Relaxed crystal structures

PrFe4P12 (Im-3), relaxed in r2SCAN:
{"group": "Im-3", "cell": {"a": 7.796}, "sites": [["Pr", "2a", 0, 0, 0], ["Fe", "8c", 0.25, 0.25, 0.25], ["P", "24g", 0, 0.151, 0.3535]]}

PrFeSi (P4/nmm), relaxed in PBEsol:
{"group": "P4/nmm", "origin": 2, "cell": {"a": 4.02, "c": 6.956}, "sites": [["Pr", "2c", 0.25, 0.25, 0.6833], ["Fe", "2a", 0.75, 0.25, 0], ["Si", "2c", 0.25, 0.25, 0.1596]]}

Pr5Fe2B6 (R-3m), relaxed in r2SCAN:
{"group": "R-3m", "cell": {"a": 5.473, "c": 25.325}, "sites": [["Pr", "6c", 0, 0, 0.25], ["Pr", "6c", 0, 0, 0.4181], ["Pr", "3a", 0, 0, 0], ["Fe", "6c", 0, 0, 0.1212], ["B", "18g", 0.334, 0, 0.5]]}

Pr3FeAl3Si2 (P-62m), relaxed in r2SCAN:
{"group": "P-62m", "cell": {"a": 7.133, "c": 4.336}, "sites": [["Pr", "3g", 0.5911, 0, 0.5], ["Al", "3f", 0.2259, 0, 0], ["Si", "2c", "1/3", "2/3", 0], ["Fe", "1b", 0, 0, 0.5]]}

PrFeSi2 (P21/m), relaxed in r2SCAN:
{"group": "P2_1/m", "cell": {"a": 4.385, "b": 4.058, "c": 8.271, "beta": 103.7}, "sites": [["Pr", "2e", 0.3936, 0.25, 0.793], ["Fe", "2e", 0.1199, 0.25, 0.3846], ["Si", "2e", 0.0428, 0.25, 0.0931], ["Si", "2e", 0.6807, 0.25, 0.4955]]}

PrFeSi3 (I4mm), relaxed in r2SCAN:
{"group": "I4mm", "cell": {"a": 4.138, "c": 9.717}, "sites": [["Pr", "2a", 0, 0, 0], ["Fe", "2a", 0, 0, 0.6594], ["Si", "2a", 0, 0, 0.4294], ["Si", "4b", 0, 0.5, 0.2554]]}

Pr2FeCoSi6 (P4mm), relaxed in r2SCAN:
{"group": "P4mm", "cell": {"a": 4.126, "c": 9.695}, "sites": [["Pr", "1a", 0, 0, 0], ["Pr", "1b", 0.5, 0.5, 0.5024], ["Fe", "1a", 0, 0, 0.6592], ["Co", "1b", 0.5, 0.5, 0.1605], ["Si", "1a", 0, 0, 0.4281], ["Si", "1b", 0.5, 0.5, 0.9271], ["Si", "2c", 0.5, 0, 0.2574], ["Si", "2c", 0.5, 0, 0.7569]]}

PrFeSi3 (I4mm), no spin, relaxed in r2SCAN:
{"group": "I4mm", "cell": {"a": 4.13, "c": 9.741}, "sites": [["Pr", "2a", 0, 0, 0], ["Fe", "2a", 0, 0, 0.6596], ["Si", "2a", 0, 0, 0.4297], ["Si", "4b", 0, 0.5, 0.2557]]}

Pr2FeAl4Si2 (I4/mmm), relaxed in r2SCAN:
{"group": "I4/mmm", "cell": {"a": 4.2, "c": 19.935}, "sites": [["Pr", "4e", 0, 0, 0.1837], ["Fe", "2a", 0, 0, 0], ["Al", "8g", 0, 0.5, 0.0649], ["Si", "4e", 0, 0, 0.3436]]}

Pr2FeAl4Si2 (I4/mmm), relaxed in LDA:
{"group": "I4/mmm", "cell": {"a": 4.115, "c": 19.703}, "sites": [["Pr", "4e", 0, 0, 0.1841], ["Fe", "2a", 0, 0, 0], ["Al", "8g", 0, 0.5, 0.0648], ["Si", "4e", 0, 0, 0.3423]]}

Pr2FeCoSi6 (Amm2), relaxed in r2SCAN:
{"group": "Amm2", "cell": {"a": 5.846, "b": 5.827, "c": 9.689}, "sites": [["Pr", "2a", 0, 0, 0], ["Pr", "2b", 0.5, 0, 0.4995], ["Fe", "2a", 0, 0, 0.6577], ["Co", "2b", 0.5, 0, 0.1594], ["Si", "2a", 0, 0, 0.4267], ["Si", "2b", 0.5, 0, 0.9256], ["Si", "8f", 0.2502, 0.2527, 0.256]]}

BaPrFe2Si6 (P4mm), relaxed in r2SCAN:
{"group": "P4mm", "cell": {"a": 4.224, "c": 9.995}, "sites": [["Ba", "1a", 0, 0, 0], ["Pr", "1b", 0.5, 0.5, 0.4939], ["Fe", "1a", 0, 0, 0.6443], ["Fe", "1b", 0.5, 0.5, 0.1592], ["Si", "1a", 0, 0, 0.421], ["Si", "1b", 0.5, 0.5, 0.8941], ["Si", "2c", 0.5, 0, 0.2625], ["Si", "2c", 0.5, 0, 0.7393]]}

BaPrFe2Si6 (P4mm), no spin, relaxed in r2SCAN:
{"group": "P4mm", "cell": {"a": 4.211, "c": 9.863}, "sites": [["Ba", "1a", 0, 0, 0], ["Pr", "1b", 0.5, 0.5, 0.4946], ["Fe", "1a", 0, 0, 0.6479], ["Fe", "1b", 0.5, 0.5, 0.1601], ["Si", "1a", 0, 0, 0.4216], ["Si", "1b", 0.5, 0.5, 0.917], ["Si", "2c", 0.5, 0, 0.2566], ["Si", "2c", 0.5, 0, 0.7431]]}

Pr2FeCoSi6 (Cm), relaxed in r2SCAN:
{"group": "Cm", "cell": {"a": 10.526, "b": 4.124, "c": 8.264, "beta": 113.06}, "sites": [["Pr", "2a", 0, 0, 0], ["Pr", "2a", 0.0012, 0, 0.501], ["Fe", "2a", 0.3432, 0, 0.6718], ["Co", "2a", 0.3421, 0, 0.1706], ["Si", "2a", 0.5746, 0, 0.7881], ["Si", "2a", 0.5761, 0, 0.2878], ["Si", "2a", 0.2446, 0, 0.8709], ["Si", "2a", 0.2452, 0, 0.374], ["Si", "2a", 0.7459, 0, 0.6226], ["Si", "2a", 0.7434, 0, 0.1239]]}
